Relaxed structures from a DFT study of the L12 Al3Sc(111) / 11.5 N atoms per nm² / L12 Al3Sc(111) junction

They can include metastable forms and reference structures, such as a clean host or a free molecule. Learned potentials proposed many of the starting structures, and made any amorphous part.

The stack (Al90N10Sc30), relaxed in r2SCAN under constraints:
130
Lattice="10.0101 0 0 -5.005 8.669 0 0 0 35" pbc="T T F"
Al 1.668 0 6.5
Sc 6.673 0 6.5
Al -0.834 1.445 6.5
Al 4.171 1.445 6.5
Sc 1.668 2.89 6.5
Al 6.673 2.89 6.5
Al -0.834 4.335 6.5
Al 4.171 4.335 6.5
Sc -3.337 5.779 6.5
Al 1.668 5.779 6.5
Al -0.834 7.224 6.5
Al 4.171 7.224 6.5
Sc 3.337 0 8.859
Al 8.342 0 8.859
Al 0.834 1.445 8.859
Al 5.839 1.445 8.859
Sc -1.668 2.89 8.859
Al 3.337 2.89 8.859
Al 0.834 4.335 8.859
Al 5.839 4.335 8.859
Al -1.668 5.779 8.859
Sc 3.337 5.779 8.859
Al -4.171 7.224 8.859
Al 0.834 7.224 8.859
Al 4.999 0 11.224
Al 7.504 1.44 11.21
Al 2.5 1.451 11.217
Al -0.002 2.89 11.224
Al -2.498 4.326 11.227
Al 2.498 4.332 11.227
Al 5.008 5.778 11.219
Al -2.501 7.216 11.216
Al 2.498 7.228 11.214
Sc 0.002 -0.001 11.252
Sc 5.002 2.891 11.265
Sc -0.004 5.776 11.276
Al 1.667 0.003 13.572
Sc 6.671 0.015 13.594
Al -0.83 1.454 13.563
Al 4.165 1.452 13.622
Sc 1.677 2.905 13.627
Al 6.669 2.902 13.595
Al -0.837 4.317 13.648
Al 4.184 4.332 13.606
Sc -3.32 5.783 13.607
Al 1.651 5.787 13.604
Al -0.824 7.206 13.612
Al 4.175 7.226 13.588
Sc 8.316 2.765 15.914
Sc 3.34 5.808 15.856
Sc -1.736 8.637 15.868
Al 0.823 1.423 16.029
Al 5.743 1.433 15.996
Al 5.854 4.357 16.034
Al 5.839 7.166 15.983
Al 0.843 7.259 16.029
Al 3.357 8.621 15.961
Al 3.223 2.877 16.063
Al 0.836 4.253 16.068
Al -1.727 5.728 16.079
N 4.938 2.931 17.033
N 0.013 5.764 17.053
N 0.042 2.803 17.236
N 7.435 4.322 17.216
N 5.05 5.76 17.231
N 2.433 7.278 17.211
N 0.047 8.642 17.189
N 2.427 1.439 17.257
N 2.462 4.317 17.394
N -2.463 7.15 17.414
Al 1.632 2.823 18.417
Al 4.201 4.353 18.367
Al 6.631 5.724 18.412
Al 1.638 5.829 18.379
Al -0.748 7.204 18.384
Al 1.652 8.659 18.417
Al 9.128 1.461 18.485
Al 6.646 2.916 18.463
Sc 4.169 7.317 18.533
Al -3.269 8.649 18.451
Sc 4.21 1.444 18.579
Sc -0.865 4.273 18.59
Al 3.299 2.875 20.834
Al 0.824 4.294 20.842
Sc 5.794 4.298 20.839
Al -1.709 5.749 20.84
Al 3.312 5.764 20.798
Sc 0.797 7.176 20.819
Al -1.691 8.629 20.824
Sc 0.809 1.398 20.852
Al 5.813 1.41 20.875
Al 8.31 2.855 20.858
Al 5.816 7.18 20.851
Al 3.305 8.627 20.884
Al 2.481 1.412 23.222
Sc 7.478 1.413 23.195
Al -0.023 2.853 23.232
Al 4.975 2.865 23.23
Sc 2.479 4.306 23.17
Al 7.477 4.304 23.228
Al -0.023 5.749 23.219
Al 4.973 5.755 23.219
Sc -2.528 7.19 23.181
Al 2.477 7.191 23.222
Al -0.025 8.63 23.23
Al 4.981 8.642 23.236
Sc 4.143 1.412 25.587
Al 9.148 1.412 25.587
Al 1.641 2.857 25.587
Al 6.646 2.857 25.587
Sc -0.862 4.302 25.587
Al 4.143 4.302 25.587
Al 1.641 5.747 25.587
Al 6.646 5.747 25.587
Al -0.862 7.192 25.587
Sc 4.143 7.192 25.587
Al -3.364 8.636 25.587
Al 1.641 8.636 25.587
Sc 0.806 1.412 27.946
Al 5.812 1.412 27.946
Al 3.309 2.857 27.946
Al 8.314 2.857 27.946
Al 0.807 4.302 27.946
Sc 5.812 4.302 27.946
Al -1.696 5.747 27.946
Al 3.309 5.747 27.946
Sc 0.807 7.192 27.946
Al 5.812 7.192 27.946
Al -1.696 8.636 27.946
Al 3.309 8.636 27.946

The stack (Al90N10Sc30), relaxed in r2SCAN under constraints:
130
Lattice="10.0101 0 0 -5.005 8.669 0 0 0 35" pbc="T T F"
Al 1.668 0 6.5
Sc 6.673 0 6.5
Al -0.834 1.445 6.5
Al 4.171 1.445 6.5
Sc 1.668 2.89 6.5
Al 6.673 2.89 6.5
Al -0.834 4.335 6.5
Al 4.171 4.335 6.5
Sc -3.337 5.779 6.5
Al 1.668 5.779 6.5
Al -0.834 7.224 6.5
Al 4.171 7.224 6.5
Sc 3.337 0 8.859
Al 8.342 0 8.859
Al 0.834 1.445 8.859
Al 5.839 1.445 8.859
Sc -1.668 2.89 8.859
Al 3.337 2.89 8.859
Al 0.834 4.335 8.859
Al 5.839 4.335 8.859
Al -1.668 5.779 8.859
Sc 3.337 5.779 8.859
Al -4.171 7.224 8.859
Al 0.834 7.224 8.859
Al 5 0.001 11.22
Al 2.507 1.441 11.22
Al 7.505 1.441 11.217
Al 0.006 2.888 11.214
Al -2.501 4.33 11.22
Al 2.501 4.331 11.217
Al 5.001 5.778 11.219
Al -2.506 7.217 11.207
Al 2.499 7.229 11.213
Sc 5.004 2.889 11.277
Sc -0.002 5.779 11.265
Sc 5.005 8.668 11.265
Al 1.67 0.002 13.589
Sc 6.672 0.02 13.606
Al -0.824 1.449 13.586
Al 4.168 1.44 13.635
Sc 1.689 2.897 13.606
Al 6.667 2.892 13.61
Al -0.833 4.323 13.603
Al 4.176 4.332 13.611
Sc -3.336 5.778 13.592
Al 1.666 5.79 13.585
Al -0.834 7.227 13.59
Al 4.161 7.219 13.604
Sc -1.639 2.86 15.872
Sc 3.293 5.791 15.872
Sc -1.714 8.592 15.887
Al 0.84 1.446 16.011
Al 0.845 4.278 16.001
Al 5.859 4.37 16.029
Al -1.71 5.731 15.997
Al 0.83 7.232 16.011
Al 5.817 7.163 15.997
Al 3.281 8.652 16.001
Al 5.843 1.365 16.068
Al 3.266 2.854 16.068
N 5.002 2.884 17.038
N 2.421 1.433 17.243
N 7.459 4.353 17.226
N 5.044 5.748 17.224
N 0.029 8.594 17.243
N 0.048 2.824 17.258
N 2.42 7.232 17.259
N 7.466 1.411 17.39
N 2.494 4.281 17.39
N -2.532 7.176 17.419
Al 1.635 2.834 18.416
Al 6.647 2.941 18.387
Al 4.227 4.338 18.387
Al 6.642 5.725 18.412
Al 1.636 8.612 18.416
Al 1.697 0.018 18.472
Al -0.857 1.492 18.465
Al 1.719 5.784 18.467
Al -0.835 7.258 18.471
Sc 4.167 1.439 18.602
Sc -0.819 4.36 18.573
Sc 4.185 7.25 18.573
Al 8.319 2.857 20.826
Sc 5.804 4.28 20.824
Al 3.316 5.745 20.826
Al -1.696 8.625 20.845
Sc 0.799 1.392 20.856
Al 5.835 1.399 20.853
Al 3.296 2.863 20.852
Al 0.824 4.284 20.868
Al -1.709 5.737 20.868
Sc 0.801 7.171 20.856
Al 5.82 7.17 20.868
Al 3.296 8.636 20.868
Al 2.474 1.403 23.236
Sc 7.481 1.406 23.188
Al -0.027 2.849 23.23
Al 4.982 2.853 23.227
Sc 2.48 4.292 23.188
Al 7.481 4.292 23.228
Al -0.02 5.742 23.239
Al 4.979 5.736 23.229
Sc -2.528 7.181 23.197
Al 2.478 7.183 23.23
Al -0.024 8.623 23.237
Al 4.98 8.634 23.238
Sc 4.145 1.401 25.594
Al 9.15 1.401 25.594
Al 1.642 2.846 25.594
Al 6.647 2.846 25.594
Sc -0.86 4.291 25.594
Al 4.145 4.291 25.594
Al 1.642 5.736 25.594
Al 6.647 5.736 25.594
Al -0.86 7.181 25.594
Sc 4.145 7.181 25.594
Al -3.363 8.625 25.594
Al 1.642 8.625 25.594
Sc 0.808 1.401 27.953
Al 5.813 1.401 27.953
Al 3.311 2.846 27.953
Al 8.316 2.846 27.953
Al 0.808 4.291 27.953
Sc 5.813 4.291 27.953
Al -1.694 5.736 27.953
Al 3.311 5.736 27.953
Sc 0.808 7.181 27.953
Al 5.813 7.181 27.953
Al -1.694 8.625 27.953
Al 3.311 8.625 27.953

The stack (Al90N10Sc30), relaxed in r2SCAN under constraints:
130
Lattice="10.0101 0 0 -5.005 8.669 0 0 0 35" pbc="T T F"
Al 1.668 0 6.5
Sc 6.673 0 6.5
Al -0.834 1.445 6.5
Al 4.171 1.445 6.5
Sc 1.668 2.89 6.5
Al 6.673 2.89 6.5
Al -0.834 4.335 6.5
Al 4.171 4.335 6.5
Sc -3.337 5.779 6.5
Al 1.668 5.779 6.5
Al -0.834 7.224 6.5
Al 4.171 7.224 6.5
Sc 3.337 0 8.859
Al 8.342 0 8.859
Al 0.834 1.445 8.859
Al 5.839 1.445 8.859
Sc -1.668 2.89 8.859
Al 3.337 2.89 8.859
Al 0.834 4.335 8.859
Al 5.839 4.335 8.859
Al -1.668 5.779 8.859
Sc 3.337 5.779 8.859
Al -4.171 7.224 8.859
Al 0.834 7.224 8.859
Al 5.006 0.004 11.222
Al 7.509 1.448 11.223
Al 2.5 1.45 11.217
Al 0.001 2.89 11.219
Al -2.504 4.341 11.217
Al 2.502 4.333 11.218
Al 5.002 5.78 11.224
Al -2.505 7.226 11.222
Al 2.499 7.23 11.217
Sc 10.007 -0.001 11.267
Sc 5.006 2.892 11.267
Sc -0.003 5.783 11.258
Sc 6.689 0 13.61
Al -0.831 1.449 13.626
Al 4.187 1.445 13.596
Sc 1.678 2.876 13.599
Al 6.663 2.889 13.609
Al -0.829 4.339 13.574
Al 4.167 4.335 13.627
Al 1.661 5.778 13.574
Sc 6.668 5.768 13.61
Al -0.844 7.243 13.6
Al 4.178 7.232 13.61
Al -3.345 8.655 13.595
Sc 3.324 0.019 15.884
Sc -1.667 2.965 15.87
Sc 3.269 5.816 15.869
Al 5.85 1.422 16.037
Al 0.781 1.492 15.985
Al 3.322 2.959 15.984
Al 0.825 4.348 16.019
Al -1.721 5.815 15.99
Al -4.158 7.202 16.037
Al 0.828 7.289 15.99
Al 8.269 0.048 16.065
Al 5.833 4.422 16.065
N 5.008 2.888 17.042
N 5.005 8.665 17.043
N 5.04 0.047 17.227
N 7.458 1.442 17.229
N 0.067 2.953 17.228
N 2.412 4.309 17.228
N 5.031 5.82 17.228
N -2.561 7.215 17.23
N 7.481 4.374 17.414
N 2.48 7.266 17.414
Al 6.637 0.06 18.419
Al 6.656 2.84 18.392
Al 1.654 2.914 18.437
Al -3.371 5.84 18.42
Al 4.22 7.214 18.391
Al 4.2 1.446 18.466
Al -0.844 4.303 18.472
Al 1.698 5.77 18.472
Al -3.354 8.642 18.466
Sc -0.79 1.446 18.587
Sc 4.146 4.297 18.586
Sc -0.845 7.243 18.573
Al 8.311 0.03 20.847
Sc 5.821 1.494 20.846
Al -1.688 2.927 20.83
Al 5.827 4.373 20.847
Al 3.31 5.813 20.83
Sc 5.8 7.262 20.846
Al 3.323 0.019 20.856
Al 0.818 1.484 20.883
Al 3.308 2.923 20.882
Sc 0.801 4.385 20.858
Al -1.708 5.817 20.861
Al 0.819 7.275 20.862
Al 4.983 0.036 23.235
Al 9.99 0.032 23.239
Sc 2.482 1.479 23.198
Al 7.488 1.482 23.233
Al -0.023 2.928 23.238
Al 4.983 2.921 23.239
Al 2.478 4.372 23.238
Sc 7.483 4.37 23.189
Al -0.021 5.812 23.24
Al 4.98 5.814 23.234
Al -2.527 7.258 23.234
Sc 2.483 7.262 23.189
Al 1.645 0.038 25.597
Al 6.65 0.038 25.597
Al 4.147 1.483 25.597
Sc 9.152 1.483 25.597
Al 1.645 2.927 25.597
Al 6.65 2.927 25.597
Al -0.858 4.372 25.597
Sc 4.147 4.372 25.597
Al 1.645 5.817 25.597
Al 6.65 5.817 25.597
Sc -0.858 7.262 25.597
Al 4.147 7.262 25.597
Al 3.313 0.038 27.956
Al 8.318 0.038 27.956
Al 0.811 1.483 27.956
Sc 5.816 1.483 27.956
Al 3.313 2.927 27.956
Al 8.318 2.927 27.956
Sc 0.811 4.372 27.956
Al 5.816 4.372 27.956
Al -1.692 5.817 27.956
Al 3.313 5.817 27.956
Al 0.811 7.262 27.956
Sc 5.816 7.262 27.956

The stack (Al90N10Sc30), relaxed in r2SCAN under constraints:
130
Lattice="10.0101 0 0 -5.005 8.669 0 0 0 35" pbc="T T F"
Al 1.668 0 6.5
Sc 6.673 0 6.5
Al -0.834 1.445 6.5
Al 4.171 1.445 6.5
Sc 1.668 2.89 6.5
Al 6.673 2.89 6.5
Al -0.834 4.335 6.5
Al 4.171 4.335 6.5
Sc -3.337 5.779 6.5
Al 1.668 5.779 6.5
Al -0.834 7.224 6.5
Al 4.171 7.224 6.5
Sc 3.337 0 8.859
Al 8.342 0 8.859
Al 0.834 1.445 8.859
Al 5.839 1.445 8.859
Sc -1.668 2.89 8.859
Al 3.337 2.89 8.859
Al 0.834 4.335 8.859
Al 5.839 4.335 8.859
Al -1.668 5.779 8.859
Sc 3.337 5.779 8.859
Al -4.171 7.224 8.859
Al 0.834 7.224 8.859
Al 4.999 0.005 11.228
Al 2.502 1.45 11.221
Al 7.506 1.444 11.214
Al 0.008 2.893 11.217
Al -2.496 4.327 11.225
Al 2.5 4.33 11.227
Al 5.006 5.774 11.219
Al -2.502 7.22 11.212
Al 2.498 7.231 11.215
Sc 5.002 8.665 11.247
Sc 5.007 2.89 11.277
Sc -0.001 5.784 11.27
Al -0.836 1.453 13.547
Al 1.657 0.001 13.574
Sc 6.671 0.021 13.611
Al 4.168 1.458 13.627
Sc 1.671 2.902 13.63
Al 6.672 2.895 13.629
Al -0.835 4.347 13.608
Al 4.186 4.332 13.61
Sc -3.317 5.775 13.598
Al 1.653 5.797 13.609
Al -0.826 7.223 13.62
Al 4.184 7.226 13.587
Sc 3.347 5.824 15.849
Sc -1.611 2.827 15.864
Sc -1.747 8.664 15.871
Al 8.317 0.009 16.001
Al 0.785 1.383 16.001
Al 0.856 4.353 16.007
Al 5.881 4.374 16.027
Al 5.847 7.162 15.959
Al 0.854 7.296 16.034
Al 5.845 1.406 16.078
Al 3.25 2.899 16.073
Al -1.698 5.75 16.073
N 4.978 2.922 17.049
N 0.037 5.819 17.086
N 2.355 1.486 17.248
N 7.5 4.343 17.214
N 5.074 5.76 17.221
N 2.472 7.283 17.232
N 0.023 8.661 17.221
N 2.478 4.317 17.341
N 7.431 1.44 17.384
N -2.474 7.182 17.411
Al -0.845 1.487 18.412
Al 1.646 2.884 18.446
Al 6.675 2.962 18.387
Al 4.229 4.349 18.369
Al 6.664 5.736 18.409
Al 1.667 5.839 18.379
Al -0.754 7.244 18.388
Al 1.646 8.639 18.414
Al -3.308 8.667 18.44
Sc 4.153 1.465 18.592
Sc -0.798 4.362 18.609
Sc 4.2 7.245 18.57
Sc 0.805 1.432 20.817
Al 5.834 1.431 20.84
Al 3.307 2.903 20.835
Al 8.318 2.879 20.836
Sc 5.818 4.313 20.812
Al -1.695 5.778 20.839
Al 3.324 5.771 20.812
Sc 0.813 7.208 20.822
Al -1.692 8.65 20.83
Al 3.307 8.668 20.843
Al 0.838 4.333 20.86
Al 5.837 7.201 20.854
Al 2.485 1.439 23.213
Sc 7.491 1.438 23.179
Al -0.01 2.876 23.221
Al 4.99 2.888 23.214
Sc 2.493 4.333 23.176
Al 7.494 4.326 23.211
Al -0.009 5.776 23.218
Al 4.993 5.774 23.213
Sc -2.514 7.216 23.181
Al 2.492 7.219 23.213
Al -0.015 8.66 23.217
Al 4.995 8.667 23.221
Sc 4.156 1.439 25.578
Al 9.162 1.439 25.578
Al 1.654 2.883 25.578
Al 6.659 2.883 25.578
Sc -0.849 4.328 25.578
Al 4.156 4.328 25.578
Al 1.654 5.773 25.578
Al 6.659 5.773 25.578
Al -0.849 7.218 25.578
Sc 4.156 7.218 25.578
Al -3.351 8.663 25.578
Al 1.654 8.663 25.578
Sc 0.82 1.439 27.937
Al 5.825 1.439 27.937
Al 3.322 2.883 27.937
Al 8.327 2.883 27.937
Al 0.82 4.328 27.937
Sc 5.825 4.328 27.937
Al -1.683 5.773 27.937
Al 3.322 5.773 27.937
Sc 0.82 7.218 27.937
Al 5.825 7.218 27.937
Al -1.683 8.663 27.937
Al 3.322 8.663 27.937

The stack (Al90N10Sc30), relaxed in r2SCAN under constraints:
130
Lattice="10.0101 0 0 -5.005 8.669 0 0 0 35" pbc="T T F"
Al 1.668 0 6.5
Sc 6.673 0 6.5
Al -0.834 1.445 6.5
Al 4.171 1.445 6.5
Sc 1.668 2.89 6.5
Al 6.673 2.89 6.5
Al -0.834 4.335 6.5
Al 4.171 4.335 6.5
Sc -3.337 5.779 6.5
Al 1.668 5.779 6.5
Al -0.834 7.224 6.5
Al 4.171 7.224 6.5
Sc 3.337 0 8.859
Al 8.342 0 8.859
Al 0.834 1.445 8.859
Al 5.839 1.445 8.859
Sc -1.668 2.89 8.859
Al 3.337 2.89 8.859
Al 0.834 4.335 8.859
Al 5.839 4.335 8.859
Al -1.668 5.779 8.859
Sc 3.337 5.779 8.859
Al -4.171 7.224 8.859
Al 0.834 7.224 8.859
Al 7.501 1.436 11.212
Al 2.499 1.452 11.213
Al 0 2.889 11.224
Al 2.501 4.337 11.224
Al 7.507 4.333 11.223
Al 5.007 5.777 11.217
Al -2.501 7.218 11.218
Al 2.499 7.227 11.218
Sc -5.003 8.665 11.248
Al -0.005 8.667 11.224
Sc 5.001 2.892 11.269
Sc -0.004 5.777 11.276
Al -0.836 1.452 13.565
Al 4.169 1.456 13.609
Sc 1.679 2.883 13.614
Al 6.669 2.892 13.586
Al -0.826 4.326 13.624
Al 4.175 4.336 13.624
Sc -3.324 5.764 13.613
Al 1.657 5.776 13.61
Al -0.836 7.214 13.624
Al 4.181 7.239 13.587
Al -3.339 8.658 13.571
Sc 1.659 8.662 13.608
Sc 3.278 0.04 15.864
Sc 8.312 2.835 15.854
Sc 3.348 5.838 15.86
Al 8.345 0.015 15.978
Al 5.801 1.44 15.961
Al 0.791 1.48 15.997
Al 0.845 4.284 16.025
Al -4.154 7.224 16.005
Al 3.275 2.923 16.071
Al 5.863 4.408 16.059
Al -1.733 5.792 16.059
Al 0.844 7.286 16.073
N -0.012 5.769 17.045
N 5.042 2.905 17.077
N 5.099 0.074 17.215
N 0.034 2.9 17.224
N 2.453 4.323 17.218
N 5.05 5.863 17.247
N -2.56 7.233 17.25
N -2.518 4.381 17.344
N 2.45 7.243 17.342
N 2.544 1.507 17.413
Al 1.717 0.015 18.448
Al 6.696 0.045 18.42
Al 4.265 1.47 18.373
Al 1.636 2.937 18.411
Al 6.67 2.901 18.421
Al -0.795 4.318 18.369
Al 1.637 5.722 18.378
Al -3.358 5.853 18.408
Al 4.143 7.225 18.438
Sc -0.815 1.419 18.603
Sc 4.182 4.36 18.594
Sc -0.815 7.248 18.589
Al 3.338 0.049 20.836
Al 0.844 1.498 20.85
Sc 5.841 1.495 20.811
Al -1.657 2.931 20.836
Al 3.327 2.927 20.847
Sc 0.827 4.386 20.814
Al 5.861 4.378 20.845
Al -1.679 5.803 20.837
Al 3.332 5.83 20.821
Sc -4.174 7.278 20.841
Al 0.845 7.269 20.839
Al 8.336 0.037 20.867
Al 0.005 0.033 23.23
Al 5.008 0.044 23.217
Sc 2.506 1.486 23.18
Al 7.504 1.485 23.218
Al 0.001 2.928 23.211
Al 5.01 2.926 23.217
Sc -2.499 4.375 23.175
Al 2.503 4.374 23.217
Al 0.001 5.815 23.214
Al 5.008 5.822 23.221
Al -2.5 7.264 23.217
Sc 2.503 7.261 23.181
Al 1.671 0.04 25.58
Al 6.676 0.04 25.58
Sc -0.831 1.485 25.58
Al 4.174 1.485 25.58
Al 1.671 2.93 25.58
Al 6.676 2.93 25.58
Al -0.831 4.375 25.58
Sc 4.174 4.375 25.58
Al -3.334 5.819 25.58
Al 1.671 5.819 25.58
Sc -0.831 7.264 25.58
Al 4.174 7.264 25.58
Al 3.339 0.04 27.939
Al 8.344 0.04 27.939
Al 0.837 1.485 27.939
Sc 5.842 1.485 27.939
Al -1.666 2.93 27.939
Al 3.339 2.93 27.939
Sc 0.837 4.375 27.939
Al 5.842 4.375 27.939
Al -1.666 5.819 27.939
Al 3.339 5.819 27.939
Sc -4.168 7.264 27.939
Al 0.837 7.264 27.939

The stack (Al90N10Sc30), relaxed in r2SCAN under constraints:
130
Lattice="10.0101 0 0 -5.005 8.669 0 0 0 35" pbc="T T F"
Al 1.668 0 6.5
Sc 6.673 0 6.5
Al -0.834 1.445 6.5
Al 4.171 1.445 6.5
Sc 1.668 2.89 6.5
Al 6.673 2.89 6.5
Al -0.834 4.335 6.5
Al 4.171 4.335 6.5
Sc -3.337 5.779 6.5
Al 1.668 5.779 6.5
Al -0.834 7.224 6.5
Al 4.171 7.224 6.5
Sc 3.337 0 8.859
Al 8.342 0 8.859
Al 0.834 1.445 8.859
Al 5.839 1.445 8.859
Sc -1.668 2.89 8.859
Al 3.337 2.89 8.859
Al 0.834 4.335 8.859
Al 5.839 4.335 8.859
Al -1.668 5.779 8.859
Sc 3.337 5.779 8.859
Al -4.171 7.224 8.859
Al 0.834 7.224 8.859
Al 5.009 0.004 11.214
Al 2.509 1.448 11.224
Al 7.513 1.452 11.226
Al -0.002 2.89 11.205
Al 2.512 4.342 11.219
Al 7.502 4.342 11.22
Al 5.003 5.779 11.231
Al -2.502 7.22 11.221
Al 2.507 7.232 11.21
Sc 0.004 0.005 11.28
Sc 5.015 2.892 11.27
Sc 0.001 5.778 11.256
Sc 6.685 0.007 13.586
Al 9.174 1.434 13.638
Al 4.16 1.453 13.607
Sc 1.615 2.881 13.573
Al 6.647 2.894 13.649
Al -0.854 4.327 13.56
Al 4.149 4.359 13.63
Sc -3.327 5.773 13.628
Al 1.688 5.781 13.575
Al -0.818 7.218 13.594
Al 4.187 7.225 13.602
Al -3.345 8.665 13.642
Sc -1.617 2.956 15.878
Sc 3.291 5.896 15.928
Sc -1.613 8.597 15.879
Al 8.39 0.074 15.99
Sc 3.33 2.918 16.048
Al 0.83 4.399 16.011
Al -1.664 5.779 16.009
Al 0.832 7.254 15.964
Al 5.915 1.405 16.068
Al 0.86 1.513 16.095
Al 5.889 4.4 16.121
Al -4.13 7.192 16.076
N 0.043 0.017 17.202
N 5.12 0.026 17.245
N 5.115 2.862 17.189
N 7.562 1.37 17.302
N 2.363 4.385 17.279
N 5.074 5.832 17.251
N -2.516 7.167 17.268
N 2.494 1.435 17.444
N 0.001 2.829 17.418
N 7.484 4.314 17.479
Al 4.252 1.431 18.411
Al 9.184 1.381 18.414
Al 6.662 2.796 18.43
Al 1.632 2.931 18.445
Al -3.327 5.824 18.446
Al -3.312 8.61 18.423
Al 6.696 0.037 18.478
Al -0.838 4.249 18.483
Al 1.732 5.838 18.482
Sc -0.722 7.177 18.544
Al 4.272 7.25 18.48
Sc 4.145 4.396 18.599
Al 3.344 0.019 20.809
Al 8.377 0.064 20.757
Al 0.815 1.477 20.765
Al -1.639 2.881 20.778
Al 3.312 2.903 20.842
Sc 5.8 1.491 20.87
Sc 0.854 4.415 20.874
Al 5.87 4.356 20.851
Al -1.656 5.798 20.868
Al 3.357 5.829 20.869
Sc -4.128 7.224 20.878
Al 0.854 7.283 20.888
Al 0.015 0.046 23.206
Al 5.021 0.035 23.235
Sc 2.516 1.472 23.171
Al 7.534 1.482 23.21
Al 0.008 2.913 23.207
Al 5.015 2.921 23.232
Sc -2.49 4.364 23.19
Al 2.511 4.367 23.238
Al 0.016 5.808 23.242
Al 5.021 5.816 23.239
Al -2.478 7.256 23.228
Sc 2.524 7.268 23.184
Al 1.683 0.033 25.586
Al 6.688 0.033 25.586
Sc -0.819 1.478 25.586
Al 4.186 1.478 25.586
Al 1.683 2.923 25.586
Al 6.688 2.923 25.586
Al -0.819 4.368 25.586
Sc 4.186 4.368 25.586
Al -3.322 5.813 25.586
Al 1.683 5.813 25.586
Sc -0.819 7.258 25.586
Al 4.186 7.258 25.586
Al 3.352 0.033 27.946
Al 8.357 0.033 27.946
Al 0.849 1.478 27.946
Sc 5.854 1.478 27.946
Al -1.653 2.923 27.946
Al 3.352 2.923 27.946
Sc 0.849 4.368 27.946
Al 5.854 4.368 27.946
Al -1.653 5.813 27.946
Al 3.352 5.813 27.946
Sc -4.156 7.258 27.946
Al 0.849 7.258 27.946

The stack (Al90N10Sc30), relaxed in r2SCAN under constraints:
130
Lattice="10.0101 0 0 -5.005 8.669 0 0 0 35" pbc="T T F"
Al 1.668 0 6.5
Sc 6.673 0 6.5
Al -0.834 1.445 6.5
Al 4.171 1.445 6.5
Sc 1.668 2.89 6.5
Al 6.673 2.89 6.5
Al -0.834 4.335 6.5
Al 4.171 4.335 6.5
Sc -3.337 5.779 6.5
Al 1.668 5.779 6.5
Al -0.834 7.224 6.5
Al 4.171 7.224 6.5
Sc 3.337 0 8.859
Al 8.342 0 8.859
Al 0.834 1.445 8.859
Al 5.839 1.445 8.859
Sc -1.668 2.89 8.859
Al 3.337 2.89 8.859
Al 0.834 4.335 8.859
Al 5.839 4.335 8.859
Al -1.668 5.779 8.859
Sc 3.337 5.779 8.859
Al -4.171 7.224 8.859
Al 0.834 7.224 8.859
Al 2.501 1.449 11.21
Al 7.507 1.443 11.209
Al -0.008 2.89 11.223
Al -2.497 4.328 11.226
Al 2.498 4.336 11.22
Al 5.013 5.781 11.215
Al -2.5 7.219 11.225
Al 2.501 7.226 11.22
Al -0.003 8.668 11.219
Sc 5.002 2.893 11.25
Sc -0.003 5.776 11.285
Sc -5.002 8.667 11.26
Al 1.676 0.002 13.59
Sc 6.676 0.003 13.59
Al 4.162 1.437 13.585
Al -0.829 1.452 13.574
Sc 1.667 2.904 13.598
Al 6.686 2.893 13.568
Al 4.171 4.348 13.575
Sc -3.32 5.784 13.616
Al 1.649 5.783 13.623
Al -0.826 7.212 13.636
Al 4.182 7.228 13.601
Al -0.842 4.319 13.658
Sc 3.315 0.044 15.901
Sc 8.275 2.765 15.925
Al 3.274 2.887 15.939
Sc 3.373 5.777 15.861
Al 0.846 1.446 16.026
Al 5.777 1.43 15.95
Al 5.846 4.351 16.04
Al 5.856 7.19 16.006
Al 3.359 8.609 15.974
Al 0.843 4.26 16.068
Al -1.726 5.743 16.087
Al 0.852 7.268 16.051
N 0.004 5.762 17.053
N 0.06 2.81 17.212
N 2.43 7.269 17.227
N 0.054 8.636 17.243
N 2.452 1.471 17.312
N 7.419 4.351 17.255
N 5.054 5.78 17.286
N 2.453 4.306 17.412
N -2.47 7.179 17.421
Al 6.845 2.743 18.399
Al 1.618 2.826 18.424
Al 6.645 5.748 18.402
Al 1.576 5.851 18.395
Al -0.766 7.223 18.402
Al 1.764 0.005 18.464
Al 9.172 1.446 18.469
Al 3.985 4.642 18.47
Sc 4.156 7.37 18.548
Al 1.614 8.613 18.483
Sc 4.287 1.578 18.577
Sc -0.865 4.255 18.602
N 5.228 3.435 18.858
Sc 5.721 4.125 20.848
Al 3.256 5.705 20.841
Al -1.723 8.561 20.825
Sc 0.746 1.293 20.875
Al 8.272 2.758 20.875
Al 0.773 4.206 20.881
Al -1.785 5.639 20.864
Sc 0.727 7.05 20.879
Al 5.774 7.063 20.872
Al 3.255 8.533 20.935
Al 5.79 1.229 20.97
Al 3.194 2.73 20.989
Sc 7.435 1.306 23.248
Sc 2.419 4.215 23.231
Sc -2.576 7.092 23.214
Al 2.42 1.31 23.266
Al -0.081 2.753 23.275
Al 4.924 2.758 23.287
Al 7.423 4.199 23.26
Al -0.084 5.645 23.265
Al 4.926 5.652 23.251
Al 2.427 7.089 23.279
Al -0.08 8.527 23.272
Al 4.933 8.534 23.271
Sc 4.092 1.306 25.632
Al 9.097 1.306 25.632
Al 1.589 2.751 25.632
Al 6.594 2.751 25.632
Sc -0.913 4.196 25.632
Al 4.092 4.196 25.632
Al 1.589 5.641 25.632
Al 6.594 5.641 25.632
Al -0.913 7.086 25.632
Sc 4.092 7.086 25.632
Al -3.416 8.531 25.632
Al 1.589 8.531 25.632
Sc 0.755 1.306 27.991
Al 5.76 1.306 27.991
Al 3.258 2.751 27.991
Al 8.263 2.751 27.991
Al 0.755 4.196 27.991
Sc 5.76 4.196 27.991
Al -1.747 5.641 27.991
Al 3.258 5.641 27.991
Sc 0.755 7.086 27.991
Al 5.76 7.086 27.991
Al -1.748 8.531 27.991
Al 3.258 8.531 27.991
